Relaxed structures: Sc3NiAl5

Films of Sc3NiAl5 with (10-10) faces were cut to different thicknesses. Each has the bulk's composition, and bare surfaces. Indices refer to the conventional cell of the ordered crystal (P-62m). The in-plane lattice was held at the bulk's, and all atoms relaxed.

Sc3NiAl5 (P-62m), relaxed in PBEsol:
{"group": "P-62m", "cell": {"a": 6.674, "c": 4.034}, "sites": [["Al", "2c", "1/3", "2/3", 0], ["Al", "3f", 0, 0.7673, 0], ["Ni", "1b", 0, 0, 0.5], ["Sc", "3g", 0, 0.4055, 0.5]]}

The (10-10) surface of Sc3NiAl5 (P-62m), 5.8 Å film, relaxed in r2SCAN:
9
Lattice="6.6908 0 0 0 4.0772 0 0 0 17.6845" pbc="T T F"
Sc 4.607 0 6.647
Al 0.02 2.039 6.735
Al 2.578 2.039 7.528
Sc 0.666 0 8.842
Ni 3.38 0 8.842
Al 4.959 2.039 8.842
Al 2.578 2.039 10.156
Al 0.02 2.039 10.949
Sc 4.607 0 11.037

The (10-10) surface of Sc3NiAl5 (P-62m), 5.8 Å film, relaxed in PBEsol:
9
Lattice="6.6742 0 0 0 4.0336 0 0 0 17.6845" pbc="T T F"
Sc 4.592 0 6.658
Al 0.018 2.017 6.736
Al 2.57 2.017 7.525
Sc 0.668 0 8.842
Ni 3.373 0 8.842
Al 4.958 2.017 8.842
Al 2.57 2.017 10.16
Al 0.018 2.017 10.949
Sc 4.592 0 11.026

The (10-10) surface of Sc3NiAl5 (P-62m), 11.6 Å film, relaxed in r2SCAN:
18
Lattice="6.6908 0 0 0 4.0772 0 0 0 23.4642" pbc="T T F"
Sc 4.58 0 6.656
Al 6.664 2.039 6.689
Al 2.554 2.039 7.548
Sc 0.646 0 8.761
Al 4.934 2.039 8.821
Ni 3.346 0 8.893
Al 2.606 2.039 10.201
Al 0.034 2.039 10.749
Sc 4.746 0 11.206
Sc 1.4 0 12.258
Al 3.379 2.039 12.715
Al 5.951 2.039 13.263
Ni 0.001 0 14.571
Al 1.589 2.039 14.643
Sc 3.991 0 14.703
Al 5.899 2.039 15.917
Sc 1.235 0 16.808
Al 3.318 2.039 16.775

The (10-10) surface of Sc3NiAl5 (P-62m), 11.6 Å film, relaxed in PBEsol:
18
Lattice="6.6742 0 0 0 4.0336 0 0 0 23.4642" pbc="T T F"
Sc 4.562 0 6.68
Al 6.648 2.017 6.703
Al 2.548 2.017 7.546
Sc 0.651 0 8.769
Al 4.927 2.017 8.83
Ni 3.34 0 8.905
Al 2.595 2.017 10.208
Al 0.034 2.017 10.751
Sc 4.73 0 11.203
Sc 1.393 0 12.261
Al 3.371 2.017 12.713
Al 5.932 2.017 13.256
Ni 0.003 0 14.559
Al 1.59 2.017 14.634
Sc 3.988 0 14.695
Al 5.885 2.017 15.918
Sc 1.225 0 16.784
Al 3.311 2.017 16.762

The (10-10) surface of Sc3NiAl5 (P-62m), 17.3 Å film, relaxed in r2SCAN:
27
Lattice="6.6908 0 0 0 4.0772 0 0 0 29.2439" pbc="T T F"
Sc 4.562 0 6.632
Al 6.657 2.039 6.678
Al 2.551 2.039 7.512
Sc 0.632 0 8.747
Al 4.925 2.039 8.803
Ni 3.337 0 8.885
Al 2.586 2.039 10.175
Al 0.016 2.039 10.741
Sc 4.733 0 11.183
Sc 1.381 0 12.248
Al 3.367 2.039 12.692
Al 5.944 2.039 13.272
Ni 0.024 0 14.622
Sc 4.001 0 14.622
Al 1.572 2.039 14.622
Al 5.944 2.039 15.972
Al 3.367 2.039 16.552
Sc 1.381 0 16.996
Sc 4.733 0 18.061
Al 0.016 2.039 18.503
Al 2.586 2.039 19.068
Ni 3.337 0 20.359
Al 4.925 2.039 20.441
Sc 0.632 0 20.497
Al 2.551 2.039 21.732
Sc 4.562 0 22.612
Al 6.657 2.039 22.566

The (10-10) surface of Sc3NiAl5 (P-62m), 17.3 Å film, relaxed in PBEsol:
27
Lattice="6.6742 0 0 0 4.0336 0 0 0 29.2439" pbc="T T F"
Sc 4.548 0 6.661
Al 6.641 2.017 6.694
Al 2.544 2.017 7.519
Sc 0.638 0 8.761
Al 4.918 2.017 8.818
Ni 3.331 0 8.901
Al 2.576 2.017 10.189
Al 0.017 2.017 10.749
Sc 4.717 0 11.186
Sc 1.373 0 12.26
Al 3.358 2.017 12.696
Al 5.927 2.017 13.271
Ni 0.022 0 14.622
Sc 3.996 0 14.622
Al 1.572 2.017 14.622
Al 5.927 2.017 15.973
Al 3.358 2.017 16.548
Sc 1.373 0 16.984
Sc 4.717 0 18.058
Al 0.017 2.017 18.494
Al 2.576 2.017 19.054
Ni 3.331 0 20.343
Al 4.918 2.017 20.426
Sc 0.638 0 20.483
Al 2.544 2.017 21.725
Sc 4.548 0 22.583
Al 6.641 2.017 22.55
